Relaxed crystal structures

Pr2ThS5 (Pnma), relaxed in r2SCAN:
{"group": "Pnma", "cell": {"a": 12.16, "b": 8.294, "c": 7.618}, "sites": [["Pr", "8d", 0.1777, 0.0001, 0.0191], ["Th", "4c", 0.4913, 0.25, 0.0741], ["S", "4c", 0.2157, 0.25, 0.3005], ["S", "4c", 0.3138, 0.25, 0.8279], ["S", "4c", 0.4985, 0.25, 0.4566], ["S", "8d", 0.0996, 0.0415, 0.661]]}
